Relaxed point defects in Tb6PtI10 (P-1)

Each is one defect in a periodic cell, named by the atoms that it adds and removes. Nearby atoms may have rearranged, and its site needn't be the most stable one. Unless it was free, the lattice is the bulk crystal's, which may come from another functional.

I in place of one Pt atom (I31Pt2Tb18, charge -3, atomic moments summing to 1.2 μB), relaxed in r2SCAN+rVV10:
51
Lattice="-3.8991 -5.8685 -8.946 -8.8062 -3.3773 8.9066 -10.1124 9.2537 0.0402" pbc="T T T"
I -13.89 3.419 -8.765
Tb -15.342 2.163 -6.653
I -10.143 -2.681 -6.433
I -6.591 -4.556 -5.63
I -12.811 2.662 -4.894
I -8.804 0.722 -4.156
I -16.552 0.701 -4.132
I -4.847 -1.295 -3.304
I -12.503 -1.279 -3.223
I -8.848 -3.275 -2.514
I -11.393 6.139 -2.323
Tb -6.401 1.148 -2.17
Tb -14.192 1.191 -2.239
I -7.716 4.031 -1.66
I -12.748 -5.234 -1.633
I -15.22 4.077 -1.61
Tb -9.758 -0.595 -1.505
Tb -2.511 -0.475 -1.26
Tb -17.676 -0.511 -1.236
I -19.009 2.363 -1.013
I -3.823 2.403 -0.953
Tb -14.243 -2.397 -0.836
Tb -6.445 -2.344 -0.811
I -11.398 2.062 -0.844
Tb -8.893 6.825 -0.76
Pt -15.173 -0.007 -0.056
Pt -7.581 -0.003 -0.001
Tb -13.978 -6.815 0.763
I -11.412 -2.047 0.821
Tb -16.424 2.273 0.768
Tb -8.584 2.375 0.813
I -19.01 -2.443 0.932
I -3.829 -2.351 0.925
Tb -19.992 0.512 1.3
Tb -5.136 0.526 1.268
Tb -13.065 0.626 1.493
I -7.616 -4.083 1.573
I -10.095 5.226 1.637
I -15.081 -4.012 1.693
Tb -16.461 -1.083 2.093
Tb -8.624 -1.195 2.184
I -11.4 -6.148 2.323
I -14.012 3.3 2.471
I -10.297 1.267 3.208
I -17.858 1.37 3.43
I -14.033 -0.686 4.135
I -6.307 -0.728 4.112
I -10.033 -2.672 4.896
I -16.267 4.585 5.658
I -12.703 2.666 6.435
Tb -7.58 -2.172 6.676

I in place of one Pt atom (I31Pt2Tb18, charge -4, atomic moments summing to 0.6 μB), relaxed in r2SCAN+rVV10:
51
Lattice="-3.8991 -5.8685 -8.946 -8.8062 -3.3773 8.9066 -10.1124 9.2537 0.0402" pbc="T T T"
I -13.934 3.402 -8.773
I -10.195 0.915 -7.936
Tb -15.417 2.22 -6.648
I -10.127 -2.697 -6.423
I -6.618 -4.525 -5.558
I -12.843 2.658 -4.886
I -16.563 0.7 -4.142
I -8.803 0.729 -4.145
I -4.857 -1.298 -3.319
I -12.499 -1.288 -3.214
I -8.853 -3.257 -2.494
Tb -14.207 1.181 -2.254
I -11.347 6.169 -2.317
Tb -6.386 1.151 -2.164
I -7.694 4.042 -1.658
I -12.738 -5.275 -1.592
I -15.225 4.074 -1.618
Tb -9.751 -0.579 -1.492
Tb -17.72 -0.517 -1.239
Tb -2.555 -0.466 -1.241
I -19.005 2.399 -0.989
I -3.831 2.419 -0.97
Tb -14.265 -2.414 -0.839
Tb -6.432 -2.332 -0.803
I -11.398 2.068 -0.848
Tb -8.781 6.905 -0.795
Pt -15.167 -0.014 -0.073
Pt -7.574 0.008 0.01
Tb -16.447 2.251 0.748
Tb -14.04 -6.856 0.795
I -11.407 -2.047 0.823
Tb -8.566 2.387 0.818
I -3.84 -2.383 0.926
Tb -20.022 0.496 1.283
Tb -5.079 0.52 1.263
Tb -13.067 0.614 1.475
I -7.63 -4.077 1.57
I -10.065 5.27 1.602
I -15.1 -4.014 1.692
Tb -16.486 -1.073 2.064
Tb -8.611 -1.179 2.195
I -11.442 -6.178 2.351
I -14.017 3.282 2.451
I -10.296 1.287 3.203
I -17.866 1.381 3.422
I -14.036 -0.699 4.113
I -6.298 -0.734 4.12
I -9.986 -2.664 4.908
I -16.226 4.554 5.564
I -12.702 2.66 6.406
Tb -7.489 -2.249 6.717
